Relaxed crystal structures

Bi2Ti5O4 (I4/mmm), relaxed in r2SCAN:
{"group": "I4/mmm", "cell": {"a": 4.017, "c": 22.229}, "sites": [["Ti", "2a", 0, 0, 0], ["Ti", "8g", 0, 0.5, 0.0929], ["O", "4c", 0, 0.5, 0], ["O", "4e", 0, 0, 0.4056], ["Bi", "4e", 0, 0, 0.1907]]}

Ti6Hg2O3 (P-3m1), relaxed in r2SCAN:
{"group": "P-3m1", "cell": {"a": 2.992, "c": 19.341}, "sites": [["O", "1a", 0, 0, 0], ["O", "2c", 0, 0, 0.246], ["Ti", "2d", "1/3", "2/3", 0.066], ["Ti", "2d", "2/3", "1/3", 0.1815], ["Ti", "2d", "1/3", "2/3", 0.3113], ["Hg", "2d", "2/3", "1/3", 0.4323]]}

KTi2O3 (P-3m1), relaxed in PBEsol:
{"group": "P-3m1", "cell": {"a": 3.058, "c": 8.313}, "sites": [["K", "1a", 0, 0, 0], ["O", "2d", "1/3", "2/3", 0.2322], ["Ti", "2d", "2/3", "1/3", 0.3649], ["O", "1b", 0, 0, 0.5]]}

RbTi5O4Te2 (P4/mmm), relaxed in PBEsol:
{"group": "P4/mmm", "cell": {"a": 4.043, "c": 12.587}, "sites": [["Ti", "1a", 0, 0, 0], ["Ti", "4i", 0, 0.5, 0.1569], ["O", "2f", 0, 0.5, 0], ["O", "2h", 0.5, 0.5, 0.1645], ["Te", "2g", 0, 0, 0.3192], ["Rb", "1d", 0.5, 0.5, 0.5]]}

KTi5O4Te2 (P4/mmm), relaxed in r2SCAN:
{"group": "P4/mmm", "cell": {"a": 4.066, "c": 12.523}, "sites": [["Ti", "1a", 0, 0, 0], ["Ti", "4i", 0, 0.5, 0.1584], ["O", "2f", 0, 0.5, 0], ["O", "2h", 0.5, 0.5, 0.1663], ["Te", "2g", 0, 0, 0.3244], ["K", "1d", 0.5, 0.5, 0.5]]}

KTi5O4Te2 (P4/mmm), relaxed in PBEsol:
{"group": "P4/mmm", "cell": {"a": 4.041, "c": 12.313}, "sites": [["Ti", "1a", 0, 0, 0], ["Ti", "4i", 0, 0.5, 0.1602], ["O", "2f", 0, 0.5, 0], ["O", "2h", 0.5, 0.5, 0.1687], ["Te", "2g", 0, 0, 0.3266], ["K", "1d", 0.5, 0.5, 0.5]]}

InTi5O4Te2 (P4/mmm), relaxed in r2SCAN:
{"group": "P4/mmm", "cell": {"a": 4.054, "c": 12.384}, "sites": [["Ti", "1a", 0, 0, 0], ["Ti", "4i", 0, 0.5, 0.1605], ["O", "2f", 0, 0.5, 0], ["O", "2h", 0.5, 0.5, 0.1687], ["Te", "2g", 0, 0, 0.3293], ["In", "1d", 0.5, 0.5, 0.5]]}

TlTi5O4Te2 (P4/mmm), relaxed in r2SCAN:
{"group": "P4/mmm", "cell": {"a": 4.059, "c": 12.48}, "sites": [["Ti", "1a", 0, 0, 0], ["Ti", "4i", 0, 0.5, 0.1592], ["O", "2f", 0, 0.5, 0], ["O", "2h", 0.5, 0.5, 0.167], ["Te", "2g", 0, 0, 0.3262], ["Tl", "1d", 0.5, 0.5, 0.5]]}

InTi4NbO4Te2 (P4/mmm), relaxed in PBEsol:
{"group": "P4/mmm", "cell": {"a": 4.082, "c": 12.081}, "sites": [["Nb", "1a", 0, 0, 0], ["Ti", "4i", 0, 0.5, 0.1649], ["O", "2f", 0, 0.5, 0], ["O", "2h", 0.5, 0.5, 0.1721], ["Te", "2g", 0, 0, 0.334], ["In", "1d", 0.5, 0.5, 0.5]]}

Tl2InTi15O12Te6 (P4/mmm), relaxed in r2SCAN:
{"group": "P4/mmm", "cell": {"a": 4.057, "c": 37.343}, "sites": [["In", "1c", 0.5, 0.5, 0], ["Te", "2g", 0, 0, 0.0566], ["O", "2h", 0.5, 0.5, 0.1098], ["Ti", "4i", 0, 0.5, 0.1126], ["Ti", "2g", 0, 0, 0.1657], ["O", "4i", 0, 0.5, 0.1658], ["Ti", "4i", 0, 0.5, 0.219], ["O", "2h", 0.5, 0.5, 0.2216], ["Te", "2g", 0, 0, 0.2748], ["Tl", "2h", 0.5, 0.5, 0.3329], ["Te", "2g", 0, 0, 0.391], ["O", "2h", 0.5, 0.5, 0.4442], ["Ti", "4i", 0, 0.5, 0.4468], ["Ti", "1b", 0, 0, 0.5], ["O", "2e", 0, 0.5, 0.5]]}

Tl2InTi15O12Te6 (Amm2), relaxed in r2SCAN:
{"group": "Amm2", "cell": {"a": 4.074, "b": 4.047, "c": 75.033}, "sites": [["In", "2b", 0.5, 0, 0.5046], ["Tl", "2b", 0.5, 0, 0.6669], ["Tl", "2b", 0.5, 0, 0.8332], ["Te", "2a", 0, 0, 0.0293], ["Te", "2a", 0, 0, 0.1379], ["Te", "2a", 0, 0, 0.1958], ["Te", "2a", 0, 0, 0.3043], ["Te", "2a", 0, 0, 0.3621], ["Te", "2a", 0, 0, 0.4702], ["Ti", "2a", 0, 0, 0.0836], ["Ti", "2a", 0, 0, 0.25], ["Ti", "2a", 0, 0, 0.4164], ["Ti", "2b", 0.5, 0, 0.0574], ["Ti", "2b", 0.5, 0, 0.1102], ["Ti", "2b", 0.5, 0, 0.2236], ["Ti", "2b", 0.5, 0, 0.2765], ["Ti", "2b", 0.5, 0, 0.3899], ["Ti", "2b", 0.5, 0, 0.4428], ["Ti", "2a", 0, 0, 0.5574], ["Ti", "2a", 0, 0, 0.6103], ["Ti", "2a", 0, 0, 0.7235], ["Ti", "2a", 0, 0, 0.7766], ["Ti", "2a", 0, 0, 0.8898], ["Ti", "2a", 0, 0, 0.9429], ["O", "2b", 0.5, 0, 0.5557], ["O", "2b", 0.5, 0, 0.6115], ["O", "2b", 0.5, 0, 0.7223], ["O", "2b", 0.5, 0, 0.7778], ["O", "2b", 0.5, 0, 0.8886], ["O", "2b", 0.5, 0, 0.9441], ["O", "2b", 0.5, 0, 0.0838], ["O", "2b", 0.5, 0, 0.25], ["O", "2b", 0.5, 0, 0.4163], ["O", "2a", 0, 0, 0.5838], ["O", "2a", 0, 0, 0.75], ["O", "2a", 0, 0, 0.9163]]}
